Relaxed structures from a DFT study of these cases:
- MoO2Cl2 adsorbed on a full inhibitor layer of (dimethylamino)trimethylsilane (bound by SiMe3(NMe2) → SiC5H14N* + ½ H2; 2.0 per nm²), less one molecule per cell, on bare Mo(110)
- the reaction MoO2Cl2 → MoO2Cl* + Cl* at a full inhibitor layer of (dimethylamino)trimethylsilane (bound by SiMe3(NMe2) → SiC5H14N* + ½ H2; 2.0 per nm²), less one molecule per cell, on bare Mo(110)
- the reaction MoO2Cl2 → MoO2Cl* + Cl* at a full inhibitor layer of (dimethylamino)trimethylsilane (bound by SiMe3(NMe2) → SiC5H14N* + ½ H2; 2.0 per nm²) on bare Mo(110)
- MoO2Cl2 adsorbed on a full inhibitor layer of (dimethylamino)trimethylsilane (bound by SiMe3(NMe2) → SiC5H14N* + ½ H2; 2.0 per nm²) on bare Mo(110)

They can include metastable forms and reference structures, such as a clean host or a free molecule. Learned potentials proposed many of the starting structures, and made any amorphous part.

A slab (C15Cl2H42Mo89N3O2Si3), relaxed in r2SCAN+rVV10 with the first 44 atoms held:
156
Lattice="12.9631 0 0 -6.1003 11.8623 0 0 0 27.5" pbc="T T F"
Mo 6.482 0 6
Mo 9.15 0.539 6
Mo 11.819 1.078 6
Mo 1.525 1.618 6
Mo 4.194 2.157 6
Mo 6.863 2.696 6
Mo 9.532 3.235 6
Mo -0.762 3.774 6
Mo 1.906 4.314 6
Mo 4.575 4.853 6
Mo 7.244 5.392 6
Mo -3.05 5.931 6
Mo -0.381 6.47 6
Mo 2.288 7.01 6
Mo 4.957 7.549 6
Mo 7.625 8.088 6
Mo -2.669 8.627 6
Mo 0 9.166 6
Mo 2.669 9.706 6
Mo 5.338 10.245 6
Mo -4.957 10.784 6
Mo -2.288 11.323 6
Mo 0 0 8.223
Mo 2.669 0.539 8.223
Mo 5.338 1.078 8.223
Mo 8.007 1.618 8.223
Mo 10.676 2.157 8.223
Mo 0.381 2.696 8.223
Mo 3.05 3.235 8.223
Mo 5.719 3.774 8.223
Mo 8.388 4.314 8.223
Mo -1.906 4.853 8.223
Mo 0.763 5.392 8.223
Mo 3.431 5.931 8.223
Mo 6.1 6.47 8.223
Mo 8.769 7.01 8.223
Mo -1.525 7.549 8.223
Mo 1.144 8.088 8.223
Mo 3.813 8.627 8.223
Mo 6.482 9.166 8.223
Mo -3.813 9.706 8.223
Mo -1.144 10.245 8.223
Mo 1.525 10.784 8.223
Mo 4.194 11.323 8.223
Mo 6.491 0.013 10.448
Mo -0.734 3.791 10.447
Mo -0.399 6.472 10.446
Mo 4.955 7.537 10.444
Mo 7.598 8.093 10.444
Mo -0.009 9.171 10.441
Mo 9.153 0.541 10.451
Mo 11.828 1.087 10.458
Mo 1.536 1.626 10.469
Mo 4.191 2.145 10.471
Mo 6.875 2.717 10.473
Mo 9.541 3.237 10.471
Mo 1.91 4.306 10.468
Mo 4.567 4.844 10.469
Mo 7.244 5.393 10.476
Mo 9.888 5.918 10.472
Mo 2.282 7.011 10.476
Mo -2.694 8.613 10.462
Mo 2.679 9.71 10.457
Mo 5.337 10.223 10.455
Mo -4.949 10.797 10.468
Mo -2.285 11.322 10.457
Mo -1.126 10.214 12.52
Mo 5.349 1.084 12.604
Mo 8.058 1.602 12.606
Mo 10.736 2.224 12.594
Mo 0.412 2.678 12.611
Mo 5.712 3.761 12.587
Mo -1.935 4.854 12.569
Mo 3.449 5.941 12.568
Mo 6.121 6.454 12.593
Mo 8.803 6.951 12.626
Mo -1.54 7.602 12.608
Mo 1.137 8.12 12.553
Mo 6.477 9.143 12.556
Mo -3.839 9.68 12.585
Mo 1.52 10.756 12.6
Mo 4.188 11.387 12.559
Mo 6.846 11.859 12.602
Mo 2.701 0.483 12.667
Mo 3.027 3.256 12.663
Mo 3.785 8.646 12.739
Mo 8.336 4.215 12.812
Mo 0.755 5.474 12.756
C -2.643 6.412 14.35
C 2.596 11.631 14.365
H -1.998 5.478 14.523
H 3.711 11.842 14.512
H 5.144 0.213 14.719
C 1.747 2.796 14.65
H 0.698 3.187 14.678
O 0.776 5.535 14.731
H 8.243 0.678 14.82
H -1.98 7.185 14.818
H 2.442 3.627 14.897
H 6.863 11.607 14.924
N 3.036 0.223 15.014
H -2.365 10.086 15.04
H 5.788 8.798 15.148
N 3.683 8.985 15.114
H -4.134 10.264 15.132
H 4.443 1.803 15.221
N 8.519 4.277 15.205
H 6.765 6.901 15.222
H 0.458 8.683 15.185
C 4.38 0.72 15.36
H 9.252 2.299 15.364
H 10.514 3.532 15.425
H 6.421 4.593 15.43
H 2.433 7.289 15.381
H 5.198 10.448 15.357
H 4.167 6.962 15.494
C -3.178 10.69 15.467
H 6.951 2.914 15.574
C 5.009 9.41 15.614
Si 2.441 10.224 15.602
C 9.498 3.293 15.741
Si 9.052 5.954 15.666
C 3.382 7.677 15.748
C 0.171 0.404 15.793
H 12.309 1.118 15.846
Si 1.8 1.312 15.76
C 7.209 3.948 15.823
H 0.015 10.253 15.841
H 7.849 8.075 15.947
C 0.767 9.46 15.89
C 7.554 7.022 15.967
H 4.652 0.477 16.396
Mo 0.94 4.806 16.4
H -3.122 10.604 16.561
H 5.078 9.284 16.703
H 6.983 11.616 16.672
H 9.471 3.272 16.837
H 3.333 7.763 16.842
O -0.203 3.66 16.897
H 7.251 4.047 16.916
H 0.741 9.026 16.893
H 7.141 6.8 16.957
Cl 3.163 4.742 17.155
H -2.141 5.289 17.329
C 9.904 5.877 17.325
C 2.934 10.916 17.277
H 3.855 11.503 17.252
C 2.305 1.508 17.55
H -2.788 6.892 17.63
H 2.132 11.578 17.619
H 3.227 2.066 17.697
Cl 0.457 6.593 17.797
H 2.421 0.516 18
H 3.043 10.133 18.033
H 1.517 2.023 18.102
H 9.235 5.477 18.094

A slab (C15Cl2H42Mo89N3O2Si3), relaxed in r2SCAN+rVV10 with the first 44 atoms held:
156
Lattice="12.9631 0 0 -6.1003 11.8623 0 0 0 27.5" pbc="T T F"
Mo 6.482 0 6
Mo 9.15 0.539 6
Mo 11.819 1.078 6
Mo 1.525 1.618 6
Mo 4.194 2.157 6
Mo 6.863 2.696 6
Mo 9.532 3.235 6
Mo -0.762 3.774 6
Mo 1.906 4.314 6
Mo 4.575 4.853 6
Mo 7.244 5.392 6
Mo -3.05 5.931 6
Mo -0.381 6.47 6
Mo 2.288 7.01 6
Mo 4.957 7.549 6
Mo 7.625 8.088 6
Mo -2.669 8.627 6
Mo 0 9.166 6
Mo 2.669 9.706 6
Mo 5.338 10.245 6
Mo -4.957 10.784 6
Mo -2.288 11.323 6
Mo 0 0 8.223
Mo 2.669 0.539 8.223
Mo 5.338 1.078 8.223
Mo 8.007 1.618 8.223
Mo 10.676 2.157 8.223
Mo 0.381 2.696 8.223
Mo 3.05 3.235 8.223
Mo 5.719 3.774 8.223
Mo 8.388 4.314 8.223
Mo -1.906 4.853 8.223
Mo 0.763 5.392 8.223
Mo 3.431 5.931 8.223
Mo 6.1 6.47 8.223
Mo 8.769 7.01 8.223
Mo -1.525 7.549 8.223
Mo 1.144 8.088 8.223
Mo 3.813 8.627 8.223
Mo 6.482 9.166 8.223
Mo -3.813 9.706 8.223
Mo -1.144 10.245 8.223
Mo 1.525 10.784 8.223
Mo 4.194 11.323 8.223
Mo 6.485 0.014 10.444
Mo -0.74 3.788 10.429
Mo 4.958 7.539 10.444
Mo 7.599 8.096 10.441
Mo -0.012 9.168 10.444
Mo 9.149 0.536 10.454
Mo 11.824 1.079 10.457
Mo 1.533 1.623 10.461
Mo 4.174 2.137 10.493
Mo 6.876 2.717 10.473
Mo 9.541 3.232 10.471
Mo 1.911 4.312 10.463
Mo 4.575 4.855 10.461
Mo 7.248 5.395 10.475
Mo 9.889 5.917 10.472
Mo -0.396 6.466 10.453
Mo 2.282 7.012 10.48
Mo -2.695 8.609 10.462
Mo 2.677 9.709 10.452
Mo 5.338 10.225 10.452
Mo -4.936 10.806 10.493
Mo -2.287 11.315 10.459
Mo -1.15 10.241 12.52
Mo 5.361 1.081 12.591
Mo 8.053 1.592 12.611
Mo 10.732 2.204 12.588
Mo 0.391 2.67 12.572
Mo 3.1 3.262 12.621
Mo 5.734 3.768 12.597
Mo -1.924 4.855 12.564
Mo 3.46 5.937 12.58
Mo 6.132 6.45 12.59
Mo 8.807 6.953 12.631
Mo -1.537 7.597 12.603
Mo 1.125 8.126 12.561
Mo 6.472 9.137 12.565
Mo -3.844 9.682 12.58
Mo 1.514 10.748 12.598
Mo 4.18 11.374 12.57
Mo 6.826 11.831 12.606
Mo 0.777 5.433 12.735
Mo 3.793 8.635 12.722
Mo 2.7 0.549 12.835
Mo 8.35 4.217 12.801
C -2.64 6.405 14.349
C 1.884 2.341 14.408
C 2.576 11.562 14.392
H -1.994 5.469 14.515
H 3.69 11.77 14.542
H 0.855 2.798 14.567
H 2.586 3.162 14.732
O 0.881 5.523 14.741
H -1.975 7.18 14.81
H 8.229 0.594 14.874
H 6.865 11.409 14.938
H -0.885 11.794 14.901
H 0.538 8.451 15.076
H 5.828 8.84 15.124
N 3.712 8.918 15.097
H -2.335 9.774 15.085
H -4.102 9.988 15.122
N -2.996 11.784 15.119
N 8.534 4.262 15.202
H 6.789 6.908 15.24
H 9.266 2.283 15.324
H 2.545 7.164 15.322
H 4.508 1.489 15.398
H 10.528 3.512 15.415
H 6.439 4.583 15.431
H 5.146 10.447 15.382
C 4.437 0.405 15.529
H 4.287 6.92 15.476
C -3.148 10.379 15.507
H 6.96 2.901 15.553
C 5.014 9.394 15.607
Si 2.42 10.104 15.575
Si 1.852 1.039 15.746
C 9.51 3.269 15.724
Si 9.065 5.935 15.67
C 3.463 7.596 15.717
C 0.207 0.182 15.815
C 7.224 3.93 15.816
C 0.796 9.22 15.814
H -0.016 9.95 15.796
H 12.375 0.927 15.897
C 7.567 6.994 16.001
H 7.863 8.046 16.033
Mo 0.908 4.911 16.437
H 4.645 0.162 16.58
H -3.138 10.251 16.6
H 5.092 9.242 16.692
H 7.016 11.387 16.69
H 9.478 3.226 16.819
O -0.082 3.572 16.766
H 3.386 7.672 16.81
H 0.801 8.741 16.797
H 7.266 4.016 16.911
Cl 3.153 4.64 16.985
H 7.142 6.729 16.974
H -2.113 5.243 17.307
C 9.941 5.845 17.319
C 2.836 10.765 17.286
H 3.73 11.391 17.301
C 2.307 1.43 17.512
H 3.231 1.989 17.633
H -2.732 6.855 17.625
H 1.998 11.381 17.626
H 2.405 0.477 18.046
H 1.506 1.994 17.991
H 2.961 9.965 18.021
H 9.282 5.449 18.098
Cl 0.524 6.513 18.065

A slab (C15Cl2H42Mo89N3O2Si3), relaxed in r2SCAN+rVV10 with the first 44 atoms held:
156
Lattice="12.9631 0 0 -6.1003 11.8623 0 0 0 27.5" pbc="T T F"
Mo 6.482 0 6
Mo 9.15 0.539 6
Mo 11.819 1.078 6
Mo 1.525 1.618 6
Mo 4.194 2.157 6
Mo 6.863 2.696 6
Mo 9.532 3.235 6
Mo -0.762 3.774 6
Mo 1.906 4.314 6
Mo 4.575 4.853 6
Mo 7.244 5.392 6
Mo -3.05 5.931 6
Mo -0.381 6.47 6
Mo 2.288 7.01 6
Mo 4.957 7.549 6
Mo 7.625 8.088 6
Mo -2.669 8.627 6
Mo 0 9.166 6
Mo 2.669 9.706 6
Mo 5.338 10.245 6
Mo -4.957 10.784 6
Mo -2.288 11.323 6
Mo 0 0 8.223
Mo 2.669 0.539 8.223
Mo 5.338 1.078 8.223
Mo 8.007 1.618 8.223
Mo 10.676 2.157 8.223
Mo 0.381 2.696 8.223
Mo 3.05 3.235 8.223
Mo 5.719 3.774 8.223
Mo 8.388 4.314 8.223
Mo -1.906 4.853 8.223
Mo 0.763 5.392 8.223
Mo 3.431 5.931 8.223
Mo 6.1 6.47 8.223
Mo 8.769 7.01 8.223
Mo -1.525 7.549 8.223
Mo 1.144 8.088 8.223
Mo 3.813 8.627 8.223
Mo 6.482 9.166 8.223
Mo -3.813 9.706 8.223
Mo -1.144 10.245 8.223
Mo 1.525 10.784 8.223
Mo 4.194 11.323 8.223
Mo 9.152 0.547 10.442
Mo 1.541 1.607 10.425
Mo 9.554 3.221 10.426
Mo -0.778 3.785 10.438
Mo 9.884 5.944 10.437
Mo 4.932 7.55 10.431
Mo -2.693 8.641 10.443
Mo 5.347 10.211 10.444
Mo 6.487 0.005 10.464
Mo 11.844 1.072 10.491
Mo 4.211 2.155 10.479
Mo 6.866 2.706 10.457
Mo 1.895 4.29 10.459
Mo 4.568 4.87 10.461
Mo 7.224 5.369 10.451
Mo -0.402 6.464 10.464
Mo 2.292 7.018 10.48
Mo 7.628 8.093 10.475
Mo 0.008 9.161 10.46
Mo 2.671 9.715 10.456
Mo -4.95 10.797 10.491
Mo -2.278 11.281 10.45
Mo 5.353 1.085 12.585
Mo 8.078 1.614 12.593
Mo 3.101 3.304 12.583
Mo 8.323 4.302 12.579
Mo 3.449 5.95 12.598
Mo 6.118 6.423 12.577
Mo 8.806 7.01 12.576
Mo -1.551 7.522 12.561
Mo 1.197 8.193 12.605
Mo 6.455 9.142 12.558
Mo -1.146 10.291 12.557
Mo 4.18 11.338 12.556
Mo 2.646 0.554 12.687
Mo 10.713 2.152 12.662
Mo 0.402 2.715 12.659
Mo -1.991 4.857 12.655
Mo 0.739 5.395 12.705
Mo 3.749 8.623 12.748
Mo 1.521 10.764 12.658
Mo 6.823 11.746 12.653
Mo 5.687 3.704 12.795
Mo -3.813 9.664 12.757
C 2.002 2.128 14.083
O -0.983 2.254 14.31
C 7.798 5.739 14.292
H 2.83 2.853 14.444
C 2.689 11.645 14.392
H 9.917 0.024 14.452
H 6.85 6.346 14.514
Cl 0.027 7.101 14.503
Mo -0.438 4.04 14.742
O -2.037 4.905 14.687
H 8.605 6.4 14.695
H 8.38 0.728 14.814
H 6.305 11.666 14.936
H 1.503 2.021 15.047
H -1.6 10.043 15.041
Si -4.03 11.483 14.968
N -3.687 9.666 15.065
N 5.89 3.766 15.221
H 5.487 9.763 15.223
H 6.507 1.74 15.321
H 9.193 2.653 15.261
N 3.569 8.891 15.279
H 4.759 1.998 15.387
H 3.352 6.793 15.45
H 5.459 8 15.364
H -2.073 8.357 15.376
H 3.835 4.254 15.472
H 7.378 8.849 15.465
H 4.937 5.621 15.555
C -2.328 9.402 15.555
C -5.801 11.717 15.634
C 5.725 2.386 15.72
Si 7.504 4.488 15.655
C 4.98 8.924 15.698
H 0.377 9.421 15.691
C 4.811 4.577 15.836
H 1.901 7.693 15.849
Si 2.67 10.396 15.784
C 2.979 7.698 15.932
H 8.743 7.837 15.944
C 8.375 8.863 15.893
H 0.22 0.837 16.105
C 8.779 3.204 16.104
H 4.128 0.128 16.376
C 0.959 10.006 16.399
H 6.963 10.968 16.403
C 3.05 0.246 16.478
H 0.439 10.959 16.545
H 9.608 3.729 16.584
Cl 0.996 4.392 16.566
H -2.244 9.608 16.63
H 2.837 1.3 16.664
H 5.745 2.351 16.82
H 8.358 2.503 16.831
H 5.088 9.005 16.789
H 4.826 4.492 16.929
H -4.634 9.247 16.922
H 3.25 7.664 16.997
H 4.57 11.544 16.968
H 6.627 6.314 17.174
C 3.584 11.157 17.236
C 7.31 5.465 17.254
H 0.98 9.483 17.359
H -3.367 11.55 17.367
H 8.295 5.855 17.527
H 9.093 0.14 17.602
H 6.973 4.838 18.084
H 3.703 10.462 18.071

A slab (C10Cl2H28Mo89N2O2Si2), relaxed in r2SCAN+rVV10 with the first 44 atoms held:
135
Lattice="12.9631 0 0 -6.1003 11.8623 0 0 0 25" pbc="T T F"
Mo 6.482 0 6
Mo 9.15 0.539 6
Mo 11.819 1.078 6
Mo 1.525 1.618 6
Mo 4.194 2.157 6
Mo 6.863 2.696 6
Mo 9.532 3.235 6
Mo -0.762 3.774 6
Mo 1.906 4.314 6
Mo 4.575 4.853 6
Mo 7.244 5.392 6
Mo -3.05 5.931 6
Mo -0.381 6.47 6
Mo 2.288 7.01 6
Mo 4.957 7.549 6
Mo 7.625 8.088 6
Mo -2.669 8.627 6
Mo 0 9.166 6
Mo 2.669 9.706 6
Mo 5.338 10.245 6
Mo -4.957 10.784 6
Mo -2.288 11.323 6
Mo 0 0 8.223
Mo 2.669 0.539 8.223
Mo 5.338 1.078 8.223
Mo 8.007 1.618 8.223
Mo 10.676 2.157 8.223
Mo 0.381 2.696 8.223
Mo 3.05 3.235 8.223
Mo 5.719 3.774 8.223
Mo 8.388 4.314 8.223
Mo -1.906 4.853 8.223
Mo 0.763 5.392 8.223
Mo 3.431 5.931 8.223
Mo 6.1 6.47 8.223
Mo 8.769 7.01 8.223
Mo -1.525 7.549 8.223
Mo 1.144 8.088 8.223
Mo 3.813 8.627 8.223
Mo 6.482 9.166 8.223
Mo -3.813 9.706 8.223
Mo -1.144 10.245 8.223
Mo 1.525 10.784 8.223
Mo 4.194 11.323 8.223
Mo 6.465 0.006 10.44
Mo 9.133 0.54 10.444
Mo -0.76 3.753 10.422
Mo 7.618 8.109 10.421
Mo 11.818 1.091 10.455
Mo 1.537 1.616 10.461
Mo 4.192 2.144 10.464
Mo 6.878 2.724 10.464
Mo 9.539 3.239 10.459
Mo 1.901 4.305 10.462
Mo 4.57 4.848 10.458
Mo 7.249 5.407 10.474
Mo 9.89 5.919 10.465
Mo -0.393 6.466 10.458
Mo 2.278 7.012 10.451
Mo 4.97 7.557 10.458
Mo -2.673 8.625 10.478
Mo 0.002 9.171 10.48
Mo 2.681 9.718 10.486
Mo 5.342 10.237 10.474
Mo -4.943 10.791 10.48
Mo -2.282 11.31 10.463
Mo 0.074 0.105 12.583
Mo 5.333 1.101 12.554
Mo 8.039 1.619 12.571
Mo 10.675 2.16 12.58
Mo 3.016 3.295 12.62
Mo 5.703 3.779 12.593
Mo -1.937 4.855 12.576
Mo 0.76 5.39 12.565
Mo 3.443 5.935 12.589
Mo 6.144 6.474 12.55
Mo 8.796 6.987 12.619
Mo -1.526 7.56 12.638
Mo 1.128 7.994 12.617
Mo 3.815 8.577 12.597
Mo -3.836 9.692 12.592
Mo -1.107 10.186 12.625
Mo 2.717 0.53 12.699
Mo 0.396 2.685 12.663
Mo 6.481 9.2 12.659
Mo 1.523 10.857 12.676
Mo 4.221 11.361 12.67
Mo 8.329 4.258 12.761
O 4.864 9.832 13.99
C -2.678 6.382 14.346
H -2.059 5.428 14.529
C 1.508 3.172 14.557
H 2.605 3.452 14.667
H -2.027 7.141 14.848
Mo 3.012 10.327 14.816
Cl 2.791 7.766 14.857
H 6.556 11.742 14.894
Cl 0.476 10.193 14.957
H 4.91 0.511 15.111
N 2.79 0.564 15.091
H 1.033 4.028 15.065
N 8.341 4.297 15.14
H 6.757 7.15 15.248
H -4.362 10.587 15.246
H 4.213 2.131 15.322
H 8.82 2.234 15.326
H 6.28 4.823 15.264
H -2.595 10.456 15.348
H 6.633 3.085 15.367
H 10.217 3.317 15.382
C 4.091 1.079 15.578
Si 1.428 1.641 15.626
Si 8.966 5.941 15.615
C -3.46 11.06 15.642
C -0.132 0.607 15.706
C 9.177 3.2 15.697
C 6.972 4.082 15.67
H 11.939 1.235 15.752
O 3.273 11.597 15.911
C 7.566 7.125 15.982
H 7.977 8.139 16.019
H 12.854 0.003 16.62
H 4.182 0.951 16.665
H -3.513 11.076 16.741
H 9.128 3.185 16.792
H 6.956 4.135 16.769
H 7.145 6.895 16.966
H -2.205 5.154 17.192
C 9.858 5.768 17.258
C 1.763 2.139 17.408
H 2.616 2.815 17.497
H -2.799 6.765 17.589
H 0.887 2.669 17.794
H 9.216 5.351 18.038
H 1.933 1.282 18.065

A slab (C10Cl2H28Mo89N2O2Si2), relaxed in r2SCAN+rVV10 with the first 44 atoms held:
135
Lattice="12.9631 0 0 -6.1003 11.8623 0 0 0 25" pbc="T T F"
Mo 6.482 0 6
Mo 9.15 0.539 6
Mo 11.819 1.078 6
Mo 1.525 1.618 6
Mo 4.194 2.157 6
Mo 6.863 2.696 6
Mo 9.532 3.235 6
Mo -0.762 3.774 6
Mo 1.906 4.314 6
Mo 4.575 4.853 6
Mo 7.244 5.392 6
Mo -3.05 5.931 6
Mo -0.381 6.47 6
Mo 2.288 7.01 6
Mo 4.957 7.549 6
Mo 7.625 8.088 6
Mo -2.669 8.627 6
Mo 0 9.166 6
Mo 2.669 9.706 6
Mo 5.338 10.245 6
Mo -4.957 10.784 6
Mo -2.288 11.323 6
Mo 0 0 8.223
Mo 2.669 0.539 8.223
Mo 5.338 1.078 8.223
Mo 8.007 1.618 8.223
Mo 10.676 2.157 8.223
Mo 0.381 2.696 8.223
Mo 3.05 3.235 8.223
Mo 5.719 3.774 8.223
Mo 8.388 4.314 8.223
Mo -1.906 4.853 8.223
Mo 0.763 5.392 8.223
Mo 3.431 5.931 8.223
Mo 6.1 6.47 8.223
Mo 8.769 7.01 8.223
Mo -1.525 7.549 8.223
Mo 1.144 8.088 8.223
Mo 3.813 8.627 8.223
Mo 6.482 9.166 8.223
Mo -3.813 9.706 8.223
Mo -1.144 10.245 8.223
Mo 1.525 10.784 8.223
Mo 4.194 11.323 8.223
Mo 6.466 0.022 10.442
Mo -0.756 3.762 10.423
Mo 2.296 7.006 10.437
Mo 4.995 7.538 10.425
Mo 7.617 8.106 10.412
Mo -2.298 11.314 10.442
Mo 9.135 0.536 10.479
Mo 11.817 1.084 10.462
Mo 1.536 1.627 10.46
Mo 4.197 2.146 10.463
Mo 6.888 2.723 10.466
Mo 9.534 3.239 10.471
Mo 1.902 4.312 10.467
Mo 4.577 4.843 10.452
Mo 7.262 5.393 10.477
Mo 9.897 5.924 10.467
Mo -0.375 6.475 10.484
Mo -2.672 8.621 10.471
Mo -0.013 9.16 10.461
Mo 2.662 9.711 10.478
Mo 5.337 10.243 10.468
Mo -4.941 10.79 10.477
Mo 5.323 1.111 12.532
Mo 6.125 6.481 12.539
Mo 0.054 0.106 12.555
Mo 10.759 2.223 12.565
Mo 3.03 3.299 12.613
Mo 5.715 3.755 12.599
Mo -1.925 4.862 12.598
Mo 0.795 5.446 12.578
Mo 3.457 5.951 12.589
Mo 8.786 7.001 12.614
Mo -1.566 7.548 12.619
Mo 3.807 8.565 12.583
Mo -3.863 9.699 12.581
Mo -1.148 10.185 12.593
Mo 1.415 10.798 12.581
Mo 2.704 0.539 12.711
Mo 8.104 1.588 12.669
Mo 0.429 2.706 12.678
Mo 1.169 8.104 12.737
Mo 6.469 9.214 12.677
Mo 4.274 11.369 12.745
Mo 8.333 4.22 12.768
O 4.908 9.726 13.989
O 2.595 11.815 13.991
C -2.697 6.406 14.358
Mo 2.832 9.772 14.502
C 1.565 3.23 14.56
H -2.082 5.456 14.559
H 2.666 3.505 14.658
Cl 0.309 9.625 14.806
H -2.059 7.165 14.869
H 12.599 0.09 15.094
H 4.901 0.41 15.086
N 2.789 0.587 15.106
H 1.105 4.103 15.054
N 8.346 4.32 15.161
H 6.674 7.11 15.242
H 4.303 2.071 15.293
H 6.27 4.787 15.272
H -4.465 10.677 15.306
H 8.879 2.283 15.384
H 6.673 3.065 15.425
H 10.248 3.4 15.416
H -2.707 10.441 15.352
C 4.127 1.03 15.565
Si 8.93 5.984 15.619
Si 1.499 1.739 15.682
C 9.214 3.263 15.739
C 6.984 4.079 15.698
C -3.525 11.096 15.671
C -0.106 0.798 15.891
H 7.874 8.168 15.945
H 12.028 1.509 15.95
C 7.5 7.139 15.955
Cl 3.108 8.341 16.334
H 4.231 0.913 16.651
H -0.078 0.233 16.829
H 9.168 3.272 16.834
H 6.967 4.166 16.794
H -3.539 11.123 16.77
H 7.1 6.937 16.955
H -2.225 5.277 17.221
C 9.816 5.858 17.27
C 1.956 2.288 17.42
H 2.836 2.933 17.441
H -2.881 6.869 17.592
H 1.122 2.866 17.83
H 2.128 1.448 18.099
H 9.181 5.431 18.051

A slab (C10Cl2H28Mo89N2O2Si2), relaxed in r2SCAN+rVV10 with the first 44 atoms held:
135
Lattice="12.9631 0 0 -6.1003 11.8623 0 0 0 25" pbc="T T F"
Mo 6.482 0 6
Mo 9.15 0.539 6
Mo 11.819 1.078 6
Mo 1.525 1.618 6
Mo 4.194 2.157 6
Mo 6.863 2.696 6
Mo 9.532 3.235 6
Mo -0.762 3.774 6
Mo 1.906 4.314 6
Mo 4.575 4.853 6
Mo 7.244 5.392 6
Mo -3.05 5.931 6
Mo -0.381 6.47 6
Mo 2.288 7.01 6
Mo 4.957 7.549 6
Mo 7.625 8.088 6
Mo -2.669 8.627 6
Mo 0 9.166 6
Mo 2.669 9.706 6
Mo 5.338 10.245 6
Mo -4.957 10.784 6
Mo -2.288 11.323 6
Mo 0 0 8.223
Mo 2.669 0.539 8.223
Mo 5.338 1.078 8.223
Mo 8.007 1.618 8.223
Mo 10.676 2.157 8.223
Mo 0.381 2.696 8.223
Mo 3.05 3.235 8.223
Mo 5.719 3.774 8.223
Mo 8.388 4.314 8.223
Mo -1.906 4.853 8.223
Mo 0.763 5.392 8.223
Mo 3.431 5.931 8.223
Mo 6.1 6.47 8.223
Mo 8.769 7.01 8.223
Mo -1.525 7.549 8.223
Mo 1.144 8.088 8.223
Mo 3.813 8.627 8.223
Mo 6.482 9.166 8.223
Mo -3.813 9.706 8.223
Mo -1.144 10.245 8.223
Mo 1.525 10.784 8.223
Mo 4.194 11.323 8.223
Mo 6.469 0.036 10.428
Mo -0.755 3.761 10.416
Mo 4.58 4.828 10.44
Mo 4.982 7.534 10.438
Mo 7.612 8.114 10.42
Mo -0.013 9.174 10.448
Mo -2.286 11.312 10.447
Mo 9.146 0.55 10.473
Mo 11.818 1.088 10.462
Mo 1.534 1.621 10.461
Mo 4.187 2.145 10.467
Mo 6.883 2.727 10.466
Mo 9.529 3.247 10.472
Mo 1.904 4.309 10.47
Mo 7.256 5.405 10.48
Mo 9.893 5.928 10.468
Mo -0.381 6.477 10.48
Mo 2.283 7.005 10.45
Mo -2.673 8.617 10.468
Mo 2.671 9.702 10.481
Mo 5.326 10.235 10.476
Mo -4.943 10.79 10.477
Mo 5.331 1.073 12.547
Mo 0.731 5.386 12.547
Mo 6.154 6.473 12.531
Mo 0.045 0.102 12.563
Mo 10.761 2.235 12.56
Mo 3.024 3.299 12.621
Mo 5.721 3.75 12.586
Mo -1.937 4.882 12.592
Mo 3.433 5.933 12.616
Mo 8.791 7.009 12.618
Mo -1.512 7.605 12.639
Mo 3.843 8.537 12.569
Mo -3.864 9.705 12.585
Mo -1.139 10.217 12.57
Mo 1.457 10.764 12.589
Mo 2.71 0.526 12.715
Mo 8.082 1.593 12.675
Mo 0.433 2.701 12.698
Mo 1.163 8.108 12.738
Mo 6.463 9.233 12.673
Mo 4.236 11.408 12.748
Mo 8.341 4.219 12.769
O 8.667 0.059 14.003
O 4.793 9.756 13.985
C -2.687 6.422 14.337
H -2.049 5.48 14.531
Mo 2.728 9.854 14.497
C 1.585 3.169 14.588
H 2.677 3.471 14.681
H -2.036 7.195 14.822
Cl 2.717 7.32 14.765
H 12.661 0.01 15.088
H 4.948 0.35 15.079
N 2.833 0.534 15.102
H 1.096 4.025 15.081
N 8.394 4.315 15.164
H 6.718 7.088 15.242
H 4.351 2.017 15.281
H 6.314 4.758 15.291
H -2.636 10.392 15.322
H -4.4 10.608 15.278
H 8.94 2.279 15.387
H 10.305 3.406 15.393
H 6.738 3.042 15.45
C 4.175 0.975 15.555
Si 8.974 5.981 15.621
C -3.464 11.033 15.647
Si 1.541 1.67 15.698
C 9.277 3.262 15.731
C 7.04 4.06 15.715
C -0.061 0.722 15.888
H 12.065 1.424 15.939
C 7.536 7.124 15.966
H 7.903 8.154 15.964
Cl 1.232 10.038 16.303
H 4.285 0.857 16.64
H -3.477 11.043 16.747
H -0.04 0.154 16.825
H 9.248 3.274 16.827
H 7.032 4.151 16.81
H 7.134 6.91 16.963
H -2.164 5.283 17.203
C 9.876 5.862 17.263
C 1.997 2.199 17.443
H 2.876 2.847 17.469
H -2.817 6.874 17.578
H 1.162 2.768 17.862
H 2.176 1.352 18.11
H 9.252 5.434 18.053
